Relaxed point defects in Zr2V2C3 (C2/m)

Each is one defect in a periodic cell, named by the atoms that it adds and removes. Nearby atoms may have rearranged, and its site needn't be the most stable one. Unless it was free, the lattice is the bulk crystal's, which may come from another functional.

Cl in place of one C atom (C26ClV18Zr18), relaxed in r2SCAN:
63
Lattice="0 -9.5253 0 -7.1479 4.7627 5.0553 -9.2096 0 -4.9809" pbc="T T T"
Cl -9.206 -9.523 -4.979
C -9.206 -6.375 -4.98
C -9.206 -3.145 -4.979
C -6.869 -7.916 -3.664
C -6.902 -4.761 -3.659
C -6.869 -1.605 -3.664
V -8.116 -6.349 -3.284
V -8.116 -3.172 -3.284
V -7.994 0.002 -3.145
V -6.512 -7.914 -1.657
V -11.958 -6.342 -1.655
V -6.532 -4.76 -1.666
V -11.958 -3.179 -1.655
V -6.512 -1.606 -1.657
V -11.976 0.002 -1.649
C -7.748 -6.343 -1.289
C -13.191 -4.76 -1.261
C -7.748 -3.178 -1.289
C -13.183 -1.564 -1.263
C -13.183 1.568 -1.263
C -7.716 0.002 -1.242
Zr -3.966 -6.339 -0.799
Zr -9.413 -4.76 -0.786
Zr -3.966 -3.182 -0.799
Zr -14.741 -3.092 -0.788
Zr -9.401 -1.586 -0.773
Zr -3.979 0.002 -0.789
Zr -9.401 1.59 -0.773
Zr -14.741 3.097 -0.788
Zr -14.861 0.002 -0.741
C -10.897 -6.356 0.035
C -5.461 -4.76 0.036
C -10.897 -3.165 0.035
C -5.453 -1.593 0.042
C -10.888 0.002 0.041
C -5.453 1.597 0.042
Zr -1.488 -4.76 0.818
Zr -1.609 -7.855 0.865
Zr -6.949 -6.348 0.85
Zr -12.371 -4.76 0.867
Zr -6.949 -3.172 0.85
Zr -1.609 -1.666 0.865
Zr -12.383 -1.576 0.876
Zr -6.936 0.002 0.863
Zr -12.384 1.581 0.876
C -3.166 -6.326 1.34
C -8.634 -4.76 1.319
C -3.166 -3.195 1.34
C -3.159 0.002 1.338
C -8.601 -1.58 1.366
C -8.601 1.585 1.366
V -4.373 -4.761 1.727
V -9.837 -3.152 1.735
V -4.392 -1.579 1.733
V -9.817 0.002 1.743
V -4.392 1.584 1.733
V -9.837 3.156 1.735
V -8.355 -4.76 3.222
V -8.233 -1.586 3.361
V -8.233 1.591 3.361
C -9.481 -3.153 3.741
C -9.448 0.002 3.737
C -9.481 3.157 3.741
